Relaxed structures: amorphous SiO2/HfO2 with an oxide layer of 50% B and 50% Sn

Each slab has the added oxide between SiO2 below and HfO2 above. Learned potentials melted, quenched and relaxed it. DFT then relaxed only its middle, for up to 12 steps.

A slab (B4Hf24O110Si24Sn4), relaxed in r2SCAN:
166
Lattice="10.5 0 0 0 10.5 0 0 0 29" pbc="T T F"
O 3.506 0.895 5.179
O 6.03 0.002 5.306
O 0.724 1.404 5.33
O 8.492 1.073 5.407
O 3.828 8.836 5.618
Si 4.524 10.298 5.842
Si 2.151 1.126 6.062
Si 9.848 1.529 6.187
O 7.426 4.479 6.236
O 1.508 7.546 6.18
Si 7.138 0.727 6.252
O 4.62 3.964 6.291
O 1.972 4.996 6.388
O 9.909 5.659 6.47
O 9.697 3.078 6.593
Si 2.565 8.672 6.662
O 6.497 2.115 6.823
O 1.912 10.171 6.784
Si 6.124 3.7 6.894
Si 8.919 4.444 6.941
Si 0.924 6.165 6.854
O 2.488 2.455 6.958
Si 3.104 3.962 6.959
O 7.571 10.186 7.436
O 4.598 0.019 7.48
O 9.974 0.565 7.5
O 3.237 8.404 8.137
Si 8.942 10.105 8.318
O 6.092 4.233 8.438
O 3.309 4.565 8.424
O 0.801 6.593 8.423
O 8.658 4.427 8.56
O 9.435 8.549 8.552
Si 4.135 9.627 8.765
Si 0.009 7.654 9.408
Si 7.356 4.185 9.492
O 5.449 9.118 9.538
O 3.301 0.041 9.761
O 8.523 10.234 9.9
O 2.652 2.518 10.017
Si 2.992 4.095 9.95
O 7.643 2.788 10.274
O 1.075 8.546 10.295
O 9.345 7.381 10.54
O 7.175 5.316 10.64
O 1.712 4.792 10.702
Si 2.756 1.116 10.821
O 4.266 4.603 10.825
Si 8.639 8.876 10.895
O 4.717 7.263 11.11
Si 5.593 8.62 11.07
O 1.384 0.446 11.377
O 7.168 8.482 11.402
Si 0.806 9.457 11.656
Si 7.669 2.331 11.844
Si 4.404 5.87 11.843
O 6.407 1.342 11.991
O 3.769 1.398 12.04
O 9.707 9.468 11.974
O 4.983 9.626 12.159
Si 1.686 5.037 12.308
Si 7.164 5.233 12.27
O 9.094 1.716 12.354
Si 5.088 0.674 12.642
O 7.482 3.71 12.724
O 0.308 5.757 12.666
O 3.001 5.963 12.675
O 5.673 5.602 12.797
O 8.215 6.267 12.922
O 1.465 8.825 13.015
O 1.804 3.689 13.207
B 9.206 1.052 13.57
Si 9.652 6.267 13.67
O 10.13 7.742 14.144
O 8.018 0.722 14.171
O 5.114 0.754 14.227
B 0.827 8.41 14.155
O 10.369 0.787 14.25
B 2.242 3.689 14.507
O 3.581 3.804 14.783
O 9.453 5.375 14.985
O 1.34 8.722 15.411
O 1.313 3.646 15.536
O 6.156 5.224 15.501
O 2.439 0.766 15.745
Hf 0.581 0.232 16.026
Hf 7.507 0.918 16.017
Sn 4.321 1.018 16.004
Sn 4.246 5.253 15.958
Hf 7.926 4.816 16.099
O 8.627 2.804 16.197
O 5.851 2.318 16.296
O 2.149 5.674 16.435
B 1.261 4.582 16.527
O 4.197 7.218 16.517
O 5.793 10.139 16.602
O 9.037 10.075 16.615
Hf 2.167 7.808 17.248
O 8.103 6.498 17.351
O 0.397 4.378 17.607
O 0.354 1.508 17.709
O 0.359 6.971 17.714
Sn 5.494 8.376 17.732
O 4.357 4.393 17.75
O 0.758 9.407 17.822
Hf 9.283 8.252 17.939
O 3.996 1.603 17.992
O 7.543 1.552 18.049
O 3.667 9.191 18.019
O 7.477 4.126 18.056
Hf 9.326 2.823 18.207
Hf 5.74 2.833 18.325
O 7.361 8.895 18.279
O 5.658 6.726 18.968
O 2.487 6.817 19.036
Hf 0.536 5.667 19.31
Hf 7.573 5.762 19.299
Hf 4.059 0.205 19.43
Hf 0.388 0.272 19.363
Sn 3.971 5.487 19.432
Hf 7.452 0.176 19.483
O 9.23 6.886 19.618
O 9.376 4.329 19.749
O 9.321 9.507 19.735
O 5.778 1.481 19.794
O 9.279 1.534 19.761
O 5.689 4.321 19.912
O 2.224 4.436 19.905
O 5.645 9.5 19.877
O 2.208 10.145 19.964
O 0.496 0.29 21.534
O 3.991 0.288 21.538
O 7.495 0.289 21.54
O 0.497 5.539 21.53
O 3.982 5.54 21.53
O 7.487 5.538 21.526
O 0.496 3.012 21.733
O 3.994 3.012 21.731
O 7.498 3.013 21.728
O 0.49 8.264 21.726
O 3.99 8.263 21.732
O 7.491 8.263 21.723
Hf 2.245 4.13 22.019
Hf 5.744 4.129 22.012
Hf 9.248 4.127 22.015
Hf 2.24 9.38 22.019
Hf 5.742 9.38 22.022
Hf 9.242 9.38 22.018
Hf 0.496 1.541 23.122
Hf 3.995 1.543 23.122
Hf 7.497 1.546 23.122
Hf 0.49 6.794 23.115
Hf 3.988 6.791 23.116
Hf 7.489 6.793 23.111
O 2.243 0.249 23.494
O 9.249 0.25 23.492
O 5.744 0.25 23.495
O 2.247 2.692 23.549
O 5.748 2.692 23.541
O 9.245 2.693 23.548
O 2.241 5.5 23.492
O 5.737 5.5 23.481
O 9.241 5.502 23.482
O 2.237 7.943 23.545
O 5.742 7.94 23.544
O 9.238 7.942 23.543

A slab (B4Hf24O110Si24Sn4), relaxed in r2SCAN:
166
Lattice="10.5 0 0 0 10.5 0 0 0 29" pbc="T T F"
O 3.889 1.062 5.343
O 4.682 3.587 5.259
O 5.248 6.187 5.336
O 7.399 4.626 5.371
O 4.439 8.883 5.433
O 2.062 2.992 5.696
O 0.279 1.008 5.775
Si 5.783 4.693 5.754
O 9.86 3.636 5.947
Si 3.622 2.554 5.982
O 8.658 9.953 6.032
O 9.553 6.292 6.105
Si 5.192 7.603 6.131
Si 4.602 10.347 6.14
O 6.201 0.14 6.308
Si 0.587 2.57 6.267
Si 8.778 4.847 6.271
O 6.732 8.081 6.408
O 0.325 8.695 6.542
Si 10.162 10.208 6.573
Si 7.301 9.563 6.81
Si 10.303 7.266 7.196
O 5.727 4.439 7.347
O 4.367 7.405 7.501
O 3.867 2.398 7.601
O 4.069 10.345 7.685
O 8.222 4.952 7.818
O 1.017 6.368 7.812
O 0.714 2.523 7.883
O 10.142 0.188 8.127
O 9.318 7.638 8.44
O 7.586 9.566 8.413
Si 6.739 4.906 8.504
Si 4.22 1.172 8.627
Si 10.347 1.604 8.894
O 8.871 2.3 8.992
Si 4.479 6.776 8.975
O 5.932 6.136 9.139
O 3.193 5.846 9.173
Si 1.577 5.886 9.215
Si 8.422 8.581 9.388
O 5.619 0.989 9.47
O 3.155 1.371 9.84
O 6.97 3.923 9.765
O 1.315 4.399 9.864
O 4.321 7.999 10.071
Si 8.143 2.948 10.288
O 0.951 6.925 10.275
O 0.404 1.351 10.373
O 7.388 7.759 10.376
O 9.013 9.403 10.704
O 3.788 3.822 10.828
Si 6.119 0.893 11.044
Si 3.569 2.226 11.139
O 7.438 1.786 11.172
Si 2.247 4.214 11.189
O 9.258 3.551 11.304
Si 3.963 8.411 11.587
Si 7.744 8.782 11.618
O 6.571 9.951 11.684
Si 1.323 6.884 11.848
O 4.906 1.698 11.868
O 2.071 2.676 11.913
O 3.816 9.991 11.948
Sn 10.415 2.142 12.119
O 2.498 7.915 12.058
O 1.898 5.39 12.197
O 0.092 7.29 12.736
O 4.978 7.741 12.662
O 8.111 7.944 12.956
O 9.608 0.82 13.27
Si 9.298 7.023 13.645
O 0.168 3.504 13.779
O 9.1 5.421 13.772
B 4.295 7.478 13.858
Sn 3.844 10.38 13.911
B 9.355 4.084 13.983
O 4.011 6.167 14.068
O 2.404 1.149 14.327
O 5.535 0.706 14.444
O 8.363 3.268 14.397
O 3.842 8.536 14.628
Sn 8.723 1.372 14.985
O 2.75 4.358 14.971
O 9.625 7.616 15.11
B 3.382 5.571 15.151
Hf 1.701 2.743 15.274
O 8.456 9.985 15.45
B 5.58 1.429 15.602
O 6.894 1.659 16.089
O 10.352 1.898 16.079
Si 8.674 8.537 16.073
O 4.474 1.868 16.261
O 3.433 6.216 16.317
O 7.302 7.712 16.278
O 1.963 2.719 17.283
O 9.444 8.549 17.541
O 5.473 5.426 17.935
O 5.333 0.164 17.998
O 1.937 0.37 18.041
O 8.934 0.556 18.038
O 1.586 5.591 18.021
Sn 6.899 6.843 17.996
O 5.181 7.959 18.032
O 1.831 8.123 17.961
Hf 0.274 1.548 18.093
O 8.803 5.954 18.097
Hf 3.466 6.887 18.141
Hf 7.051 1.423 18.177
Hf 3.721 1.591 18.175
Hf 0.141 7.008 18.359
O 8.075 3.087 18.482
O 5.543 2.563 18.803
O 0.104 3.162 19.291
O 7.286 8.313 19.387
O 3.351 3.142 19.479
Hf 1.754 4.308 19.487
Hf 5.188 4.34 19.544
Hf 8.852 4.487 19.517
Hf 5.314 9.376 19.508
Hf 1.904 9.487 19.538
Hf 8.925 9.585 19.475
O 0.066 8.342 19.84
O 3.548 8.344 19.816
O 0.142 0.399 19.94
O 3.55 5.637 19.894
O 7.142 0.324 19.968
O 3.641 0.376 19.965
O 7.032 5.382 20.02
O 0.078 5.664 20.028
O 1.836 4.452 21.642
O 5.334 4.452 21.642
O 8.83 4.454 21.645
O 1.845 9.702 21.638
O 5.346 9.702 21.643
O 8.841 9.704 21.639
O 1.838 1.731 21.832
O 5.339 1.73 21.839
O 8.838 1.734 21.836
O 1.839 6.981 21.836
O 5.341 6.981 21.838
O 8.84 6.981 21.837
Hf 0.088 0.619 22.118
Hf 3.588 0.617 22.122
Hf 7.089 0.617 22.125
Hf 0.088 5.868 22.125
Hf 3.589 5.868 22.123
Hf 7.088 5.866 22.126
Hf 1.835 3.203 23.225
Hf 5.335 3.205 23.227
Hf 8.835 3.204 23.229
Hf 1.842 8.455 23.224
Hf 5.343 8.454 23.229
Hf 8.842 8.455 23.226
O 0.088 2.056 23.649
O 3.583 2.059 23.648
O 0.081 4.499 23.599
O 3.584 4.502 23.599
O 7.079 4.499 23.602
O 3.591 7.311 23.648
O 0.091 9.75 23.591
O 3.593 9.753 23.599
O 7.094 9.751 23.601
O 7.087 2.057 23.653
O 0.092 7.308 23.652
O 7.093 7.307 23.653

A slab (B4Hf24O110Si24Sn4), relaxed in r2SCAN:
166
Lattice="10.5 0 0 0 10.5 0 0 0 29" pbc="T T F"
O 6.337 0.711 5.34
O 6.951 3.549 5.271
O 4.456 2.57 5.641
O 8.089 6.135 5.596
O 9.718 8.455 5.653
Si 6.037 2.273 5.782
O 7.079 8.586 5.823
O 1.895 8.942 5.805
O 0.237 0.528 5.948
Si 7.242 4.876 6.243
Si 8.378 7.651 6.188
Si 0.393 9.435 6.247
O 2.039 2.406 6.278
O 3.613 6.975 6.332
O 4.548 9.423 6.312
Si 6.135 9.835 6.262
O 5.799 5.492 6.637
Si 3.227 8.515 6.66
O 9.952 2.892 6.769
Si 0.662 1.818 6.854
Si 3.451 2.865 6.897
O 3.433 4.455 7.179
Si 4.321 5.8 7.203
O 6.229 2.314 7.38
O 8.01 4.345 7.588
O 8.595 7.397 7.776
O 6.647 10.227 7.759
O 0.296 9.447 7.86
Si 8.977 3.139 8.051
O 2.76 8.645 8.234
O 3.767 2.085 8.314
Si 6.831 1.205 8.38
O 0.946 1.65 8.464
O 8.358 1.677 8.482
O 4.397 6.359 8.699
Si 1.286 8.733 8.921
O 0.512 7.299 9.098
Si 9.35 7.38 9.213
O 9.825 3.579 9.334
Si 0.774 2.904 9.566
O 5.92 1.348 9.71
O 1.719 4.228 9.686
Si 4.337 1.738 9.807
O 8.904 8.822 9.82
O 3.527 0.457 10.338
O 8.842 6.238 10.27
Si 4.371 6.501 10.3
O 1.447 9.472 10.323
O 2.773 6.556 10.601
O 5.2 7.829 10.586
O 0.877 2.21 10.992
O 4.226 2.85 10.951
Si 1.833 5.295 10.955
O 8.03 0.465 11.124
O 4.916 5.295 11.303
Si 8.605 9.445 11.255
Si 2.572 10.087 11.29
O 0.492 5.882 11.57
Si 9.411 5.698 11.728
Si 4.121 4.057 12.029
B 0.833 1.575 12.139
O 9.219 4.13 12.082
O 2.548 4.438 12.132
O 7.431 8.633 12.05
O 9.966 9.39 12.091
Si 7.013 1.092 12.227
O 3.34 9.089 12.248
O 6.978 2.698 12.344
Sn 5.292 8.84 12.254
O 1.718 0.52 12.398
O 5.667 0.28 12.452
O 8.815 6.409 13.029
O 10.427 1.698 13.149
Sn 8.561 3.048 13.614
O 4.498 3.67 13.553
O 8.008 0.968 13.669
Sn 0.117 10.162 13.732
Sn 7.642 7.677 13.923
O 5.698 7.821 13.861
O 1.262 8.864 14.488
O 8.682 9.328 14.487
B 8.261 0.116 14.783
B 4.235 3.133 14.777
O 4.957 1.94 15.045
B 2.34 8.869 15.337
O 9.743 0.619 15.384
O 9.67 3.314 15.428
O 7.228 3.113 15.453
O 7.804 6.927 15.69
O 2.766 7.611 15.673
O 7.255 0.379 15.753
Si 6.332 1.796 15.798
O 3.443 3.634 15.761
O 2.84 10.016 15.892
Si 10.102 1.963 16.206
O 0.942 2.018 17.122
O 6.264 1.759 17.424
O 8.956 1.803 17.404
Hf 8.105 3.86 17.425
O 1.313 5.224 17.408
O 9.2 5.435 17.36
O 6.661 5.238 17.512
Hf 2.421 7.006 17.473
O 6.539 8.883 17.534
O 9.014 8.877 17.515
Hf 7.852 7.127 17.582
O 1.221 8.791 17.601
Hf 2.748 3.692 17.668
O 3.467 1.728 17.78
O 3.837 5.576 17.895
Hf 2.728 10.296 17.88
Hf 7.853 10.473 17.858
O 3.699 8.409 18.221
Hf 0.026 5.34 19.009
Hf 5.084 1.823 19.099
Hf 0.005 1.877 19.106
O 9.339 3.597 19.103
Hf 5.436 5.141 19.075
Hf 10.405 8.79 19.054
Hf 5.37 8.871 19.119
O 9.299 7.046 19.232
O 9.35 0.14 19.27
O 4.094 3.58 19.265
O 4.181 0.019 19.366
O 1.373 0.167 19.44
O 6.671 0.092 19.507
O 1.395 3.477 19.462
O 6.635 3.481 19.466
O 1.388 6.983 19.476
O 6.389 7.029 19.452
O 0.237 1.801 21.166
O 5.486 1.801 21.173
O 0.237 5.302 21.167
O 5.486 5.301 21.173
O 0.238 8.8 21.168
O 5.487 8.8 21.172
O 2.764 1.796 21.368
O 8.012 1.796 21.368
O 2.765 5.296 21.366
O 8.013 5.297 21.367
O 2.766 8.796 21.364
O 8.015 8.795 21.368
Hf 1.653 0.046 21.651
Hf 6.902 0.045 21.657
Hf 1.652 3.546 21.651
Hf 6.901 3.546 21.657
Hf 1.652 7.046 21.65
Hf 6.901 7.046 21.657
Hf 4.237 1.795 22.757
Hf 9.49 1.796 22.752
Hf 4.237 5.295 22.757
Hf 9.489 5.296 22.753
Hf 4.237 8.794 22.755
Hf 9.49 8.794 22.754
O 0.284 0.05 23.124
O 5.533 0.048 23.129
O 0.284 3.547 23.123
O 5.533 3.548 23.131
O 0.285 7.049 23.125
O 5.533 7.049 23.13
O 3.092 0.046 23.179
O 8.344 0.045 23.18
O 3.092 3.547 23.179
O 8.344 3.546 23.179
O 3.091 7.046 23.178
O 8.344 7.045 23.181

A slab (B4Hf24O110Si24Sn4), relaxed in r2SCAN:
166
Lattice="10.5 0 0 0 10.5 0 0 0 29" pbc="T T F"
O 7.549 8.555 5.311
O 10.416 8.448 5.448
O 9.002 6.321 5.492
O 5.518 10.246 5.655
O 6.22 2.295 5.843
Si 8.935 7.883 5.852
O 3.552 1.296 5.952
O 8.865 1.651 6.036
O 2.024 6.709 6.105
O 2.268 9.375 6.064
O 0.997 1.225 6.181
Si 5.123 1.172 6.333
O 8.237 4.099 6.302
O 0.493 4.634 6.251
Si 1.264 8.144 6.351
Si 6.49 9.203 6.39
Si 9.44 5.14 6.521
Si 2.34 0.419 6.587
Si 7.66 2.62 6.554
Si 10.136 1.412 7.006
Si 1.809 5.321 6.971
O 5.609 8.139 7.245
O 3.163 4.462 7.273
O 7.305 10.165 7.438
O 8.773 8.165 7.46
O 9.89 0.076 7.884
O 0.75 8.021 7.901
O 5.156 1.197 7.971
O 10.246 2.674 8.034
O 9.471 5.821 7.998
O 2.434 0.303 8.196
O 7.465 2.416 8.159
Si 8.641 9.618 8.162
O 1.423 5.681 8.524
O 5.323 3.706 8.671
Si 4.047 4.688 8.665
O 4.529 6.225 8.677
Si 0.167 6.698 8.697
Si 5.025 7.752 8.721
Si 6.013 2.256 8.867
O 3.753 8.69 9.138
Si 2.741 9.897 9.497
Si 10.458 2.835 9.715
O 6.27 7.761 9.677
O 8.358 9.464 9.743
O 3.398 4.254 10.082
O 10.322 7.005 10.211
O 1.327 9.464 10.242
O 0.521 1.462 10.328
O 6.065 1.704 10.355
O 9.041 3.213 10.425
O 0.897 4.014 10.359
Si 7.243 8.624 10.583
O 3.038 0.495 10.715
Si 1.409 0.369 11.135
Si 2.234 4.454 11.176
O 6.203 9.676 11.266
O 8.02 7.477 11.383
Si 6.246 0.744 11.622
Si 9.515 6.912 11.599
O 7.108 4.183 11.742
Si 8.701 3.936 11.835
O 2.465 6.002 11.76
O 9.44 5.355 12.065
O 5.562 5.956 12.137
O 7.725 0.981 12.222
B 5.995 4.663 12.329
O 2.345 3.462 12.483
O 0.992 0.33 12.667
O 10.171 7.842 12.731
O 5.183 1.185 12.775
Sn 3.908 6.468 13.002
O 9.041 2.991 13.134
O 5.26 3.862 13.189
O 7.322 8.701 13.522
Si 8.245 1.64 13.602
O 4.949 8.069 13.78
Si 5.384 2.373 13.87
Sn 9.216 8.803 14.14
O 9.146 0.493 14.342
B 6.274 8.39 14.28
Sn 2.554 3.591 14.423
O 6.896 2.111 14.466
O 3.008 5.555 14.527
O 2.961 0.004 14.612
Hf 1.039 0.355 14.679
O 4.125 2.469 14.905
O 0.793 2.436 15.008
O 0.324 9.129 15.172
O 8.714 7.376 15.546
Hf 4.182 9.328 15.523
O 6.251 8.672 15.639
O 0.299 6.079 15.677
O 3.195 7.817 15.949
B 9.7 6.585 16.186
B 0.635 3.126 16.25
O 1.751 3.968 16.309
Hf 2.198 6.236 16.553
O 1.372 0.498 16.895
O 3.848 5.244 17.15
O 10.174 2.966 17.181
Hf 7.572 7.987 17.281
O 4.361 10.227 17.276
O 9.261 6.418 17.514
O 6.433 6.451 17.6
O 1.187 7.791 17.617
O 9.207 9.418 17.783
Hf 2.962 1.255 17.886
O 4.622 2.645 17.974
Hf 0.753 9.544 18.275
O 6.597 9.521 18.375
O 1.852 5.613 18.593
Hf 3.399 4.302 18.725
O 2.139 2.732 18.802
O 7.741 1.444 19.019
Sn 0.095 6.339 19.035
Hf 9.388 2.764 19.07
O 7.637 4.04 19.104
O 2.59 10.177 19.071
Hf 4.681 9.523 19.201
Hf 6.108 2.623 19.273
O 7.921 7.675 19.389
Hf 8.308 9.957 19.448
Hf 6.736 6.084 19.456
O 10.116 0.752 19.639
O 5.183 4.484 19.82
O 10.218 4.478 19.788
O 5.175 7.69 19.83
O 5.183 0.85 19.866
O 0.037 8.125 19.857
O 3.703 2.64 21.464
O 8.955 2.643 21.454
O 3.704 6.137 21.464
O 8.956 6.136 21.454
O 3.708 9.637 21.462
O 8.959 9.635 21.454
O 0.983 2.631 21.656
O 6.23 2.636 21.659
O 0.983 6.131 21.658
O 6.232 6.134 21.66
O 0.985 9.632 21.653
O 6.233 9.634 21.655
Hf 5.12 0.884 21.948
Hf 10.373 0.881 21.938
Hf 5.118 4.386 21.949
Hf 10.369 4.382 21.941
Hf 5.121 7.885 21.948
Hf 10.372 7.881 21.939
Hf 2.453 2.631 23.048
Hf 7.708 2.635 23.042
Hf 2.455 6.131 23.048
Hf 7.709 6.133 23.043
Hf 2.455 9.631 23.046
Hf 7.709 9.633 23.04
O 3.751 0.884 23.419
O 9.003 0.887 23.408
O 3.748 4.386 23.422
O 9.001 4.387 23.415
O 3.75 7.883 23.419
O 9.003 7.883 23.41
O 1.308 0.879 23.47
O 6.563 0.884 23.469
O 1.307 4.379 23.471
O 6.561 4.384 23.473
O 1.308 7.883 23.47
O 6.562 7.886 23.47

A slab (B4Hf24O110Si24Sn4), relaxed in r2SCAN:
166
Lattice="10.5 0 0 0 10.5 0 0 0 29" pbc="T T F"
O 5.884 4.93 5.249
O 6.747 2.186 5.335
O 7.482 9.965 5.401
O 4.007 6.961 5.533
O 6.456 7.503 5.547
O 4.28 2.982 5.698
O 2.08 8.963 5.741
O 2.395 1.121 5.817
Si 5.82 3.424 5.904
O 1.711 3.65 5.901
O 1.597 6.34 5.87
Si 5.43 6.338 5.976
Si 7.099 0.85 6.201
Si 2.645 7.499 6.223
Si 7.484 8.54 6.213
Si 2.865 2.581 6.338
O 9.919 5.189 6.32
O 8.898 7.745 6.259
Si 1.023 4.974 6.512
Si 1.762 10.338 6.572
O 0.201 0.15 6.901
O 5.765 0.5 7.101
Si 9.241 6.435 7.15
O 8.332 1.097 7.221
O 6.34 3.605 7.445
O 5.428 6.012 7.591
O 7.943 5.783 7.841
O 2.886 7.628 7.827
O 7.07 8.876 7.761
O 3.097 2.569 7.937
Si 9.657 0.679 8.031
O 2.472 10.2 8.015
O 1.308 4.886 8.114
Si 6.574 5.019 8.228
O 10.321 6.966 8.271
Si 6.027 9.979 8.351
Si 3.154 8.936 8.749
O 10.076 2.051 8.826
O 4.735 9.194 8.879
O 9.507 9.938 9.08
Si 0.427 5.79 9.218
Si 3.433 2.485 9.495
O 6.738 0.241 9.613
O 4.553 1.365 9.709
O 6.718 4.992 9.819
O 9.608 5.075 9.86
O 3.981 3.875 10.147
O 2.709 8.536 10.227
O 2.208 1.953 10.41
Si 9.572 2.214 10.417
O 8.206 3.05 10.399
Si 8.174 4.647 10.509
O 1.245 6.37 10.466
Si 5.607 0.703 10.706
Si 9.437 9.84 10.708
O 9.121 0.859 11.163
Si 2.421 7.256 11.171
O 3.614 6.164 11.337
O 8.314 8.858 11.334
O 0.391 9.512 11.321
O 5.192 9.794 11.412
O 0.136 2.894 11.457
Si 3.796 4.584 11.608
Si 1.657 2.499 11.829
O 5.98 1.651 11.964
O 8.035 5.192 11.996
O 2.516 3.799 12.294
Hf 6.645 8.973 12.391
O 2.178 7.872 12.641
O 4.984 4.429 12.716
O 1.778 1.321 12.995
Sn 1.328 9.6 13.032
O 5.932 7.344 13.071
Sn 6.578 5.556 13.233
Si 5.66 1.13 13.508
O 4.073 0.796 13.616
O 6.592 10.334 13.784
B 2.843 1.053 14.236
O 8.271 6.04 14.389
O 0.041 8.949 14.375
O 5.987 2.313 14.542
O 2.195 10.353 14.768
O 6.127 4.899 15.131
O 1.148 6.425 15.106
Hf 9.846 7.139 15.121
O 2.96 2.172 15.209
O 8.871 2.854 15.267
O 0.712 3.266 15.356
Sn 4.68 3.507 15.351
B 10.146 2.405 15.502
O 2.847 4.472 15.53
O 10.34 1.095 15.833
Sn 8.022 4.503 15.825
B 1.996 3.167 15.895
Si 2.256 5.918 16.143
O 3.575 6.872 16.3
Hf 0.714 9.951 16.343
O 9.611 8.508 16.538
O 9.397 5.746 16.616
O 4.935 3.07 17.248
O 2.091 3.05 17.319
B 3.373 7.764 17.354
O 2.047 8.275 17.408
O 1.611 5.671 17.626
O 2.025 0.425 17.651
O 7.442 4.279 17.709
O 7.46 0.064 17.788
O 7.324 7.242 17.998
Hf 3.674 1.716 18.123
O 4.746 0.119 18.212
Hf 8.444 8.988 18.184
O 4.237 7.862 18.386
O 10.167 10.116 18.423
Hf 8.836 5.669 18.57
O 10.075 4.192 19.005
O 9.938 7.324 19.038
Hf 1.448 4.032 19.053
Hf 1.384 7.333 19.205
Hf 6.122 3.767 19.287
O 4.962 5.379 19.259
Hf 1.145 0.288 19.433
Hf 6.316 0.508 19.359
Hf 5.851 7.091 19.38
O 2.108 2.122 19.748
O 4.84 2.234 19.655
O 7.4 2.167 19.874
O 2.047 9.118 19.93
O 7.199 9.109 19.9
O 7.398 5.548 19.965
O 2.164 5.662 19.971
O 0.932 0.374 21.543
O 6.183 0.372 21.545
O 6.179 3.861 21.547
O 0.93 7.36 21.542
O 6.181 7.362 21.54
O 0.928 3.862 21.553
O 3.456 0.365 21.733
O 8.706 0.368 21.741
O 3.453 3.861 21.747
O 8.704 3.865 21.75
O 3.452 7.358 21.731
O 8.703 7.366 21.738
Hf 2.337 2.112 22.033
Hf 7.588 2.115 22.035
Hf 2.336 5.609 22.032
Hf 7.588 5.614 22.029
Hf 2.341 9.112 22.02
Hf 7.591 9.116 22.028
Hf 4.922 0.361 23.124
Hf 10.176 0.365 23.127
Hf 4.924 3.859 23.13
Hf 10.172 3.864 23.136
Hf 4.921 7.359 23.119
Hf 10.172 7.365 23.125
O 0.964 2.111 23.506
O 6.212 2.113 23.504
O 0.963 5.616 23.503
O 6.212 5.613 23.496
O 0.964 9.116 23.487
O 3.773 9.109 23.545
O 6.212 9.113 23.491
O 3.773 2.107 23.559
O 9.024 2.114 23.563
O 3.774 5.614 23.555
O 9.023 5.62 23.558
O 9.025 9.115 23.556
